Relaxed structures: amorphous SiO2/HfO2 with an oxide layer of 50% Pa and 50% Ti

Each slab has the added oxide between SiO2 below and HfO2 above. Learned potentials melted, quenched and relaxed it. DFT then relaxed only its middle, for up to 12 steps.

A slab (Hf24O114Pa4Si24Ti4), relaxed in r2SCAN:
170
Lattice="10.5 0 0 0 10.5 0 0 0 29" pbc="T T F"
O 7.79 6.24 5.092
O 4.939 6.402 5.143
O 10.41 6.859 5.082
O 6.233 4.165 5.317
O 9.533 4.225 5.422
O 2.525 7.428 5.466
O 0.733 9.463 5.453
O 2.498 0.951 5.632
Si 6.339 5.727 5.647
O 10.414 1.648 5.738
O 7.831 2.153 5.713
Si 9.263 5.832 5.674
Si 0.988 7.881 5.802
O 5.089 1.95 5.876
Si 1.001 0.464 6.08
Si 9.294 2.764 6.148
Si 6.422 2.822 6.184
Si 3.802 6.824 6.259
Si 3.625 1.691 6.543
O 2.949 3.075 7.03
O 4.55 7.909 7.224
O 3.467 5.588 7.292
O 6.349 5.993 7.254
O 9.305 6.053 7.299
O 0.857 7.606 7.404
O 1.061 4.887 7.641
O 0.977 0.293 7.685
O 7.126 8.416 7.728
O 3.947 0.714 7.777
O 9.174 3.035 7.771
O 6.599 3.22 7.771
Si 2.572 4.368 7.904
Si 0.24 6.236 8.034
Si 5.906 7.375 7.959
O 9.079 9.995 8.417
O 6.504 0.295 8.522
Si 7.905 3.385 8.748
Si 7.565 9.588 8.747
Si 0.154 10.172 8.936
Si 5.002 0.754 9.023
O 2.572 4.053 9.441
O 5.561 7.092 9.494
O 7.932 4.78 9.648
O 0.138 6.353 9.618
O 1.131 9.046 9.61
O 4.923 2.205 9.759
O 8.062 2.283 9.97
O 10.473 0.65 10.201
O 4.529 10.228 10.167
O 7.509 9.061 10.271
O 3.026 7.255 10.511
O 4.75 4.687 10.598
O 0.301 3.233 10.688
Si 1.786 3.822 10.83
Si 1.908 8.394 10.881
Ti 9.569 1.954 10.976
Si 4.442 3.146 10.989
Ti 4.636 6.468 10.998
Si 7.979 5.29 11.202
Si 0.339 6.218 11.223
O 2.897 2.866 11.499
O 7.091 6.636 11.456
Si 6.94 8.264 11.541
O 1.562 5.223 11.583
O 5.301 8.396 11.734
Si 4.315 9.732 11.683
O 9.431 5.697 11.765
O 0.743 7.677 11.78
O 2.731 9.434 11.819
O 7.509 4.123 12.217
O 5.239 2.809 12.345
O 9.576 1.497 12.739
O 7.665 8.943 12.784
O 4.807 0.122 12.908
O 4.811 6.091 12.865
Si 6.569 3.24 13.169
O 7.039 1.754 13.604
O 0.404 3.976 13.948
O 2.813 1.78 14.008
O 0.453 10.233 14.106
Pa 8.289 10.465 14.137
Pa 0.804 1.881 14.347
O 5.939 3.924 14.513
Ti 5.218 6.003 14.629
Pa 4.795 1.208 14.739
O 8.537 3.828 15.066
O 5.121 7.72 15.163
O 9.011 8.656 15.175
Si 10.026 4.447 15.27
O 6.504 10.303 15.344
O 9.245 1.144 15.58
O 3.829 5.304 15.564
O 2.269 7.824 15.653
O 9.852 5.957 15.828
O 3.62 10.315 15.83
O 6.878 5.911 15.904
Pa 0.667 9.033 15.895
O 0.276 3.308 16.239
O 1.098 0.757 16.418
O 6.359 1.986 16.393
Hf 7.075 3.863 16.398
O 3.563 2.326 16.458
Hf 8.287 7.246 16.534
Hf 3.962 8.39 16.591
Ti 3.676 4.135 16.936
Hf 10 1.838 17.498
O 10.019 8.374 17.519
Hf 6.839 0.324 17.61
O 7.366 8.736 17.573
Hf 2.864 0.782 17.712
O 5.355 4.13 17.754
O 2.154 9.267 17.837
O 8.609 3.565 17.876
O 2.267 4.469 17.924
O 4.883 10.004 17.963
O 8.787 0.435 18.169
O 4.458 7.373 18.251
O 8.306 6.558 18.517
O 1.134 1.743 18.667
O 6.363 1.562 19.076
O 3.599 2.014 19.146
Hf 8.913 8.539 19.322
Hf 8.83 4.875 19.422
Hf 5.184 8.665 19.522
Hf 5.361 3.126 19.612
Hf 1.976 3.374 19.607
Hf 1.49 8.366 19.647
O 0.018 7.093 19.743
O 0.128 4.223 20.019
O 7.086 9.306 20.04
O 0.075 9.646 20.024
O 7.028 4.38 20.087
O 3.436 9.343 20.134
O 3.662 4.332 20.17
O 1.816 3.058 21.72
O 5.314 3.057 21.72
O 8.815 3.057 21.721
O 1.813 8.307 21.721
O 5.316 8.307 21.723
O 8.815 8.308 21.723
O 1.816 0.333 21.916
O 5.318 0.332 21.916
O 8.815 0.331 21.921
O 1.819 5.583 21.913
O 5.315 5.582 21.916
O 8.816 5.581 21.92
Hf 0.067 4.469 22.204
Hf 3.566 4.468 22.205
Hf 7.064 4.469 22.205
Hf 0.066 9.718 22.208
Hf 3.566 9.72 22.205
Hf 7.066 9.718 22.21
Hf 1.817 1.805 23.303
Hf 5.317 1.803 23.303
Hf 8.816 1.804 23.305
Hf 1.817 7.053 23.303
Hf 5.315 7.053 23.306
Hf 8.817 7.053 23.306
O 0.067 0.656 23.73
O 3.567 0.656 23.73
O 7.065 0.656 23.734
O 0.067 3.095 23.674
O 3.566 3.096 23.676
O 7.062 3.095 23.675
O 0.069 5.903 23.729
O 3.567 5.906 23.732
O 7.064 5.907 23.73
O 0.066 8.343 23.678
O 3.562 8.347 23.675
O 7.065 8.346 23.681

A slab (Hf24O114Pa4Si24Ti4), relaxed in r2SCAN:
170
Lattice="10.5 0 0 0 10.5 0 0 0 29" pbc="T T F"
O 7.074 5.351 5.016
O 8.519 3.264 5.087
O 4.987 6.878 5.176
O 9.658 9.838 5.207
O 0.181 1.954 5.355
O 0.359 4.674 5.367
O 2.232 6.563 5.446
O 10.15 7.222 5.378
O 5.812 2.971 5.454
O 3.707 4.437 5.49
O 7.643 7.976 5.456
Si 7.146 3.866 5.684
Si 6.57 6.749 5.666
Si 9.993 3.36 5.778
Si 3.713 6.039 5.839
Si 0.732 6.16 5.947
Si 9.18 8.419 5.883
Si 0.029 0.477 6.007
O 3.584 1.677 6.099
Si 4.358 3.107 6.188
O 1.559 10.446 6.215
Si 2.772 0.63 7.057
O 7.267 3.893 7.309
O 6.54 6.491 7.255
O 9.819 3.483 7.39
O 3.912 6.239 7.442
O 9.779 0.637 7.451
O 9.44 8.628 7.502
O 0.684 6.24 7.577
O 3.672 9.899 7.659
O 4.418 3.445 7.758
O 2.139 1.494 8.286
Si 8.556 4.02 8.264
Si 5.299 6.483 8.266
Si 9.726 9.904 8.528
O 8.817 5.601 8.587
Si 10.274 6.292 8.925
O 4.994 7.918 8.976
Si 4.265 9.365 9.078
Si 4.487 3.851 9.319
O 5.405 5.284 9.322
O 0.53 10.1 9.427
O 8.413 10.157 9.444
Si 1.906 0.408 9.684
O 8.511 3.226 9.681
O 2.962 4.004 9.84
O 9.799 7.577 9.817
O 0.774 5.549 9.922
O 2.889 9.598 9.896
O 5.319 10.302 9.864
O 5.497 3.1 10.325
Si 1.629 4.436 10.672
O 0.525 3.237 10.794
Si 9.488 2.814 10.99
Si 8.386 10.465 11.044
O 2.02 1.134 11.13
O 7.749 6.519 11.245
O 9.395 1.229 11.282
Si 9.055 7.513 11.29
Pa 6.667 4.636 11.453
Si 5.468 10.365 11.5
O 6.974 0.441 11.665
O 8.776 9.052 11.721
O 4.743 5.29 11.842
O 8.699 3.666 12.122
O 2.117 5.057 12.084
O 4.395 0.882 12.191
O 5.224 8.921 12.205
O 10.097 6.891 12.351
Si 2.794 0.585 12.495
O 2.525 9.48 12.616
Si 3.52 5.228 12.915
O 6.573 4.216 13.432
Ti 3.845 8.481 13.396
O 3.556 3.83 13.78
O 3.739 6.591 13.762
O 2.427 1.27 13.918
O 0.272 3.099 13.893
Si 10.235 7.014 13.956
O 1.258 6.969 14.423
Pa 8.829 3.683 14.549
O 9.35 8.179 14.615
Ti 1.879 3.163 14.66
O 9.42 5.74 14.693
O 7.396 2.132 14.795
O 4.011 9.436 14.822
Pa 5.535 2.978 15.185
O 1.699 4.651 15.817
O 6.989 4.684 15.9
Hf 2.752 0.178 16.069
O 4.46 1.498 16.116
O 1.844 2.167 16.202
O 4.407 4.419 16.156
Hf 1.961 6.796 16.293
O 1.706 9.002 16.291
O 6.636 7.432 16.382
Hf 8.749 7.365 16.352
Ti 5.436 5.9 16.527
O 9.285 3.455 16.552
O 4.072 7.148 16.67
O 0.228 7.203 17.125
O 8.898 9.065 17.171
O 4.117 10.014 17.441
O 6.305 2.639 17.514
Hf 1.945 3.622 17.723
Hf 5.4 8.559 17.728
Pa 7.782 4.094 18.015
O 8.801 5.965 18.037
Hf 0.5 9.269 18.029
O 6.539 10.327 18.024
O 1.851 0.364 18.051
O 2.342 5.564 18.148
Hf 5.043 1.183 18.209
O 5.93 5.515 18.233
O 9.607 0.424 18.408
O 3.458 2.624 18.501
Ti 8.132 9.704 18.892
O 6.947 8.115 19.124
O 0.891 2.77 19.23
O 1.712 8.223 19.188
O 4.422 7.759 19.301
O 8.512 3.141 19.62
O 9.574 8.504 19.551
Hf 2.387 1.306 19.81
Hf 9.555 6.612 19.914
Hf 2.621 6.659 19.859
O 4.258 0.617 20.027
Hf 9.684 1.588 19.987
Hf 5.94 6.578 20.037
O 8.045 0.283 20.385
O 0.778 5.748 20.397
O 7.792 5.675 20.411
O 0.778 0.343 20.502
O 4.279 5.516 20.491
O 6.059 1.549 22.078
O 2.554 1.552 22.078
O 9.556 1.552 22.081
O 2.553 6.803 22.08
O 6.058 6.8 22.075
O 9.559 6.801 22.075
O 2.557 4.274 22.274
O 6.057 4.272 22.268
O 9.558 4.272 22.277
O 2.556 9.525 22.277
O 6.058 9.521 22.271
O 9.556 9.524 22.272
Hf 0.805 0.139 22.564
Hf 4.308 0.137 22.56
Hf 7.807 0.139 22.562
Hf 0.807 5.389 22.563
Hf 4.307 5.388 22.559
Hf 7.808 5.387 22.558
Hf 2.557 2.801 23.664
Hf 6.057 2.802 23.661
Hf 9.556 2.801 23.667
Hf 6.057 8.05 23.661
Hf 2.556 8.052 23.665
Hf 9.556 8.05 23.661
O 0.806 1.507 24.038
O 4.306 1.505 24.032
O 7.807 1.506 24.037
O 0.805 6.756 24.038
O 4.309 6.754 24.033
O 7.808 6.756 24.031
O 0.807 3.949 24.091
O 4.308 3.947 24.086
O 7.803 3.949 24.088
O 0.804 9.199 24.089
O 4.308 9.196 24.087
O 7.806 9.198 24.088

A slab (Hf24O114Pa4Si24Ti4), relaxed in r2SCAN:
170
Lattice="10.5 0 0 0 10.5 0 0 0 29" pbc="T T F"
O 1.726 0.815 5.28
O 8.563 4.352 5.333
O 8.873 7.211 5.413
O 9.904 9.843 5.401
O 4.494 1.259 5.479
O 7.326 1.817 5.604
O 9.898 2.016 5.638
O 2.766 3.223 5.661
Si 0.227 0.651 5.942
O 5.592 3.574 5.885
O 6.58 5.995 5.942
Si 2.967 1.622 5.972
Si 8.563 2.838 6.019
Si 8.208 5.837 5.989
Si 5.797 2.002 6.146
O 1.761 5.754 6.166
Si 9.53 8.482 6.229
Si 2.728 4.519 6.615
Si 5.654 4.928 6.75
O 0.451 7.987 6.782
O 4.114 5.325 6.876
Si 1.43 6.865 7.317
O 8.553 8.902 7.442
O 0.432 0.506 7.558
O 2.876 1.287 7.566
O 8.455 3.114 7.633
O 8.64 5.703 7.56
O 5.712 1.647 7.717
O 2.737 7.598 7.947
O 2.188 3.916 8.03
O 4.44 9.617 7.988
O 6.353 4.644 8.197
Si 7.969 4.474 8.407
Si 1.719 0.686 8.541
Si 5.345 0.326 8.601
O 0.811 6.047 8.569
Si 3.38 8.732 8.842
Si 8.082 9.222 8.939
O 6.681 10.021 8.86
O 2.206 9.781 9.182
Si 1.623 4.831 9.275
O 9.158 10.314 9.597
O 4.616 0.865 9.949
O 0.972 1.268 9.884
O 8.166 4.551 9.996
O 2.938 5.375 10.066
O 3.987 7.94 10.13
O 7.891 8.069 10.071
O 0.689 4.071 10.316
O 6.394 2.677 10.402
O 5.571 5.177 10.547
Si 10.148 0.571 10.636
Si 6.819 4.17 10.828
Si 5.064 1.984 11.028
Si 4.078 4.791 11.024
O 3.92 3.174 11.115
O 9.66 1.888 11.49
Si 7.595 8.379 11.662
O 0.064 9.97 11.763
Ti 4.371 7.777 11.889
O 6.193 7.622 12.111
O 4.336 9.522 12.076
O 7.267 9.909 12.071
Pa 0.447 3.357 12.317
O 7.083 4.176 12.384
O 5.374 1.445 12.492
O 3.977 5.511 12.5
O 8.928 8.019 12.535
Si 10.069 9.089 13.042
O 1.523 4.795 13.07
O 2.588 2.598 13.531
O 9.346 4.428 13.606
O 0.848 8.232 13.589
Pa 5.706 10.153 13.564
O 3.4 7.996 13.724
Si 7.702 4.597 13.781
O 2.077 0.01 14.021
Ti 3.332 4.378 13.956
O 7.2 6.039 14.236
O 0.327 2.149 14.344
Si 2.134 8.913 14.287
O 9.678 10.002 14.319
Si 1.874 1.544 14.574
O 4.778 3.578 14.573
O 7.126 0.511 14.861
O 7.447 3.48 14.934
O 4.656 0.751 15.005
O 5.612 7.897 15.252
O 3.344 5.543 15.528
Ti 3.974 7.34 15.601
Pa 9.77 3.684 15.8
Ti 7.26 6.883 15.913
O 2.466 8.597 15.869
Pa 5.837 2.213 15.958
O 8.167 8.373 15.959
Hf 8.651 10.277 15.959
O 2.221 1.723 16.098
O 0.952 4.655 16.178
O 8.771 1.804 16.368
O 8.557 5.481 16.398
O 4.387 2.863 17.377
O 3.995 7.227 17.44
O 6.503 0.676 17.564
Hf 2.571 5.212 17.574
O 6.51 6.555 17.626
O 6.838 3.429 17.919
O 1.504 6.868 17.92
O 3.955 10.305 17.874
O 1.406 10.409 17.919
O 9.418 3.555 17.992
O 9.12 10.398 18.049
Hf 2.767 1.541 18.065
Hf 2.598 8.721 18.15
O 1.857 3.412 18.176
Hf 8.138 1.781 18.397
Hf 8.114 5.349 18.437
O 9.035 7.125 18.56
O 4.165 5.108 18.948
Hf 5.295 3.429 19.312
Hf 5.323 7.006 19.302
Hf 5.4 10.431 19.326
Hf 0.106 0.036 19.43
Hf 0.299 3.463 19.519
Hf 0.171 6.77 19.497
O 4.202 1.71 19.601
O 3.926 8.496 19.637
O 1.483 1.576 19.848
O 9.519 1.756 19.821
O 1.113 8.676 19.808
O 6.487 8.69 19.773
O 6.728 1.616 19.912
O 9.496 5.058 19.901
O 1.498 5.177 19.894
O 6.601 5.228 19.893
O 0.244 3.409 21.543
O 5.494 3.409 21.549
O 0.242 6.911 21.544
O 5.492 6.912 21.549
O 0.242 10.409 21.544
O 5.491 10.41 21.55
O 2.773 3.41 21.743
O 8.021 3.411 21.746
O 2.771 6.91 21.743
O 8.02 6.913 21.747
O 2.77 10.411 21.744
O 8.019 10.411 21.747
Hf 1.659 1.661 22.027
Hf 6.908 1.661 22.035
Hf 1.66 5.159 22.028
Hf 6.91 5.161 22.033
Hf 1.658 8.66 22.028
Hf 6.906 8.662 22.036
Hf 4.245 3.409 23.133
Hf 9.497 3.41 23.131
Hf 4.243 6.909 23.134
Hf 9.495 6.911 23.131
Hf 4.242 10.41 23.134
Hf 9.495 10.41 23.131
O 0.29 1.661 23.499
O 5.539 1.66 23.506
O 0.291 5.158 23.499
O 5.54 5.16 23.503
O 0.29 8.661 23.502
O 5.538 8.66 23.509
O 3.098 1.661 23.556
O 8.35 1.661 23.559
O 3.099 5.16 23.557
O 8.351 5.163 23.559
O 3.097 8.66 23.555
O 8.351 8.662 23.56

A slab (Hf24O114Pa4Si24Ti4), relaxed in r2SCAN:
170
Lattice="10.5 0 0 0 10.5 0 0 0 29" pbc="T T F"
O 9.453 1.031 5.149
O 0.976 9.902 5.141
O 2.692 1.472 5.161
O 9.105 8.671 5.347
O 3.424 9.337 5.334
O 3.265 4.152 5.383
O 4.354 6.725 5.407
O 8.498 3.562 5.53
Si 9.963 10.041 5.66
O 0.69 3.065 5.779
O 5.934 4.643 5.819
Si 2.359 10.477 5.756
Si 9.647 2.476 5.944
Si 2.338 2.895 5.911
O 8.193 6.123 5.874
Si 4.397 5.188 6.022
Si 4.208 8.184 6.154
Si 7.524 4.675 6.259
O 5.645 8.907 6.432
Si 8.807 7.499 6.481
O 10.143 7.243 7.344
O 9.979 10.101 7.282
O 2.252 0.192 7.388
O 9.347 2.107 7.507
O 2.799 2.696 7.468
O 3.351 7.867 7.507
O 7.481 0.161 7.634
O 3.961 5.355 7.59
O 7.769 8.031 7.587
Si 6.704 9.219 7.617
O 7.533 4.379 7.845
Si 9.003 0.622 8.064
Si 2.952 1.328 8.332
Si 3.072 6.487 8.342
O 1.5 6.109 8.476
O 4.458 0.77 8.596
Si 0.038 6.64 8.785
O 5.995 9.322 9.097
O 9.573 5.417 9.213
Si 8.111 4.739 9.28
O 9.147 0.379 9.603
Si 5.332 0.129 9.803
O 7.038 5.798 9.84
O 2.351 1.539 9.852
O 3.552 6.534 9.885
O 0.14 7.716 9.989
O 8.178 3.326 10.073
O 6.39 1.28 10.383
O 2.417 3.924 10.922
O 4.421 10.053 11.045
Si 7.568 2.21 11.052
Si 9.069 10.407 11.141
Si 2.462 2.332 11.309
Ti 3.436 5.372 11.275
Si 6.399 6.073 11.29
Si 0.663 8.385 11.358
O 2.277 8.579 11.396
O 5.182 5.002 11.546
O 5.883 7.562 11.469
O 7.95 9.336 11.535
O 0.053 9.883 11.47
O 8.693 1.332 11.808
O 3.878 2.135 12.113
Si 3.406 9.436 12.181
O 1.232 1.905 12.313
O 7.039 3.103 12.332
O 7.609 5.708 12.321
O 0.149 7.515 12.63
Ti 6.435 8.957 12.556
O 2.83 6.019 12.847
O 6.066 0.246 13.073
Si 7.645 4.402 13.245
O 4.352 8.67 13.289
O 2.634 10.354 13.307
Pa 5.393 2.055 13.706
O 9.104 4.177 13.814
Ti 0.958 0.851 13.857
O 7.015 8.197 14.024
O 0.185 9.662 14.143
Si 0.22 8.065 14.171
O 6.429 4.431 14.294
Si 2.481 6.128 14.414
O 9.851 1.591 14.535
O 1.781 7.63 14.659
Hf 0.114 3.532 14.916
O 4.203 3.522 14.899
O 1.433 5.017 14.861
O 1.718 2.17 15.05
O 6.941 1.95 15.165
O 9.656 7.386 15.156
O 4.228 0.906 15.276
O 3.845 6.298 15.298
Pa 3.506 9.26 15.349
Ti 5.306 5.121 15.637
O 8.39 9.945 15.922
Pa 7.728 8.028 15.996
O 6.553 6.321 16.143
O 1.878 10.101 16.133
Hf 8.503 1.383 16.196
O 5.259 9.19 16.498
Pa 3.433 2.454 16.591
O 9.8 3.155 16.654
O 5.13 4.194 17.207
O 2.22 3.842 17.557
O 7.174 1.106 17.852
O 4.502 1.137 18.025
O 2.412 8.395 17.965
O 9.784 0.981 18.127
O 1.944 1.309 18.077
O 7.043 8.337 18.068
Hf 0.93 9.81 18.148
Hf 5.856 10.069 18.278
Hf 0.415 2.742 18.402
O 7.687 4.669 18.357
O 9.772 8.835 18.512
O 0.386 4.695 18.945
Hf 5.836 4.626 19.141
O 4.181 6.054 19.183
O 4.123 3.295 19.534
Hf 2.501 4.711 19.507
Hf 8.129 1.437 19.606
Hf 3.291 7.869 19.626
O 4.407 9.693 19.647
Hf 3.247 1.256 19.683
Hf 8.288 8.063 19.668
Hf 9.014 4.865 19.788
O 9.527 2.82 19.912
O 7.213 10.048 20.032
O 1.714 10.094 20.006
O 1.74 2.798 20.123
O 6.805 2.917 20.111
O 6.857 6.366 20.129
O 9.558 6.682 20.079
O 1.866 6.548 20.166
O 2.901 1.214 21.746
O 8.151 1.213 21.747
O 2.9 4.707 21.744
O 8.15 4.71 21.749
O 2.899 8.212 21.741
O 8.148 8.211 21.746
O 0.373 1.216 21.942
O 5.622 1.208 21.935
O 0.371 4.711 21.94
O 5.622 4.705 21.94
O 0.371 8.212 21.942
O 5.621 8.207 21.938
Hf 1.49 2.964 22.23
Hf 6.74 2.958 22.229
Hf 1.485 6.461 22.225
Hf 6.736 6.457 22.229
Hf 1.487 9.963 22.228
Hf 6.738 9.959 22.228
Hf 4.155 1.207 23.329
Hf 9.403 1.213 23.333
Hf 4.152 4.705 23.329
Hf 9.403 4.71 23.333
Hf 4.149 8.207 23.327
Hf 9.4 8.21 23.332
O 2.859 2.962 23.705
O 8.109 2.961 23.705
O 2.855 6.462 23.697
O 8.105 6.464 23.704
O 2.857 9.958 23.701
O 8.106 9.961 23.704
O 0.051 2.964 23.758
O 5.301 2.954 23.754
O 0.047 6.46 23.754
O 5.296 6.455 23.753
O 0.048 9.963 23.753
O 5.299 9.957 23.751

A slab (Hf24O114Pa4Si24Ti4), relaxed in r2SCAN:
170
Lattice="10.5 0 0 0 10.5 0 0 0 29" pbc="T T F"
O 9.097 1.572 5.097
O 8.231 4.339 5.185
O 7.171 6.848 5.187
O 8.261 9.441 5.242
O 0.413 10.182 5.486
Si 9.341 0.075 5.748
O 3.192 10.084 5.838
Si 8.939 3.014 5.889
O 5.529 4.785 5.857
Si 7.1 5.345 5.867
Si 7.196 8.347 5.875
O 5.653 8.899 5.892
O 5.599 0.946 6.071
O 2.897 3.779 6.31
O 10.487 3.394 6.399
Si 4.717 10.113 6.458
Si 1.708 10.411 6.47
O 1.726 1.472 6.908
O 7.702 2.66 6.912
Si 4.393 4.19 6.916
Si 1.526 3.075 6.974
Si 6.295 1.896 7.209
O 9.164 0.213 7.366
O 7.541 5.536 7.427
O 7.702 8.119 7.404
O 5.116 2.912 7.611
O 1.435 9.415 7.726
O 4.138 5.215 8.148
O 4.487 10.1 8.067
O 6.744 0.899 8.401
Si 7.386 6.855 8.371
O 1.603 3.578 8.507
Si 8.28 0.438 8.686
O 5.848 6.997 8.87
O 0.639 7.314 8.917
Si 1.441 8.695 9.143
O 8.917 1.877 9.166
O 10.21 4.911 9.407
Si 4.834 5.854 9.449
O 8.545 6.853 9.514
O 2.999 8.638 9.531
Si 4.17 9.761 9.601
Si 0.813 3.856 9.921
Si 10.101 6.463 9.852
O 8.452 9.901 9.895
O 5.84 4.867 10.259
O 3.843 0.678 10.361
O 0.781 9.448 10.404
O 3.68 6.252 10.48
Si 8.788 2.492 10.622
O 5.209 9.012 10.613
O 10.394 2.808 10.912
O 8.079 3.893 10.911
O 1.808 4.327 11.102
O 0.213 6.557 11.351
Si 6.904 4.851 11.459
Si 8.559 10.307 11.483
O 8.005 1.375 11.555
O 7.474 6.296 11.937
Si 3.631 0.873 11.989
Si 0.902 9.866 11.978
Pa 2.348 6.153 12.129
O 9.981 0.121 12.156
O 2.089 0.428 12.17
Si 4.695 8.796 12.165
O 7.931 9.021 12.21
O 3.276 8.061 12.367
O 4.022 2.353 12.517
O 6.187 4.062 12.712
O 4.608 10.313 12.742
Si 7.319 7.65 12.832
O 5.735 7.832 12.901
O 0.822 8.611 13.001
O 3.766 4.898 13.18
Si 4.679 3.583 13.359
Pa 10.327 3.467 13.534
O 8.722 4.637 13.538
O 0.839 1.933 13.96
O 1.141 5.396 13.996
O 7.843 7.584 14.376
Ti 7.3 3.706 14.522
O 8.57 2.417 14.732
Pa 10.489 7.617 14.743
O 5.363 3.196 14.796
O 2.517 0.276 14.921
O 4.959 8.793 15.207
O 2.02 7.583 15.403
O 2.68 3.425 15.505
O 10.176 9.369 15.735
O 0.242 3.625 15.775
Ti 6.35 7.928 15.764
Hf 1.533 1.597 15.981
O 7.621 4.396 16.041
Ti 1.754 4.862 15.961
Hf 3.096 9.264 15.96
O 5.611 6.423 16.111
O 10.194 6.224 16.155
Hf 9.009 3.008 16.837
O 4.461 0.129 16.853
O 10.252 1.358 17.115
O 3.555 5.004 17.339
O 1.762 10.39 17.382
Pa 4.644 3.035 17.527
O 7.559 1.96 17.603
O 2.665 2.164 17.646
O 8.909 8.043 17.724
O 6.229 8.405 17.715
Hf 10.238 9.769 17.743
O 1.152 4.98 17.765
O 3.694 8.26 17.83
O 0.889 8.039 18.042
O 5.973 4.671 18.091
Hf 4.896 6.474 18.075
O 9.058 4.412 18.326
Hf 10.136 6.379 18.267
Ti 4.866 9.896 18.38
O 5.306 1.296 18.73
O 8.649 10.179 19.067
Hf 7.659 8.297 19.312
Hf 2.094 1.113 19.36
Hf 7.215 1.175 19.386
O 3.893 3.388 19.425
Hf 2.324 4.677 19.405
Hf 2.314 8.181 19.414
Hf 7.459 4.862 19.467
O 3.467 6.446 19.558
O 3.436 10.031 19.607
O 8.707 6.544 19.721
O 6.207 6.615 19.741
O 0.851 10.062 19.807
O 1.192 2.924 19.886
O 0.967 6.403 19.923
O 6.25 9.841 19.878
O 6.769 3.044 20.005
O 2.199 1.243 21.538
O 7.451 1.251 21.544
O 2.201 4.747 21.539
O 7.451 4.741 21.544
O 2.2 8.245 21.543
O 7.45 8.245 21.544
O 4.923 1.246 21.734
O 10.172 1.245 21.733
O 4.923 4.744 21.737
O 10.173 4.746 21.735
O 4.924 8.245 21.738
O 10.172 8.246 21.737
Hf 0.787 2.996 22.02
Hf 6.04 2.995 22.03
Hf 0.788 6.496 22.025
Hf 6.037 6.494 22.027
Hf 0.788 9.995 22.023
Hf 6.037 9.997 22.025
Hf 3.451 1.244 23.123
Hf 8.703 1.245 23.128
Hf 3.451 4.743 23.126
Hf 8.703 4.744 23.128
Hf 3.452 8.244 23.127
Hf 8.702 8.245 23.127
O 2.157 2.996 23.493
O 7.408 2.998 23.507
O 9.851 2.994 23.548
O 2.157 6.495 23.5
O 7.408 6.496 23.5
O 2.157 9.999 23.498
O 4.598 9.995 23.549
O 7.408 9.999 23.498
O 4.598 2.993 23.552
O 4.599 6.494 23.552
O 9.849 6.495 23.551
O 9.849 9.995 23.551
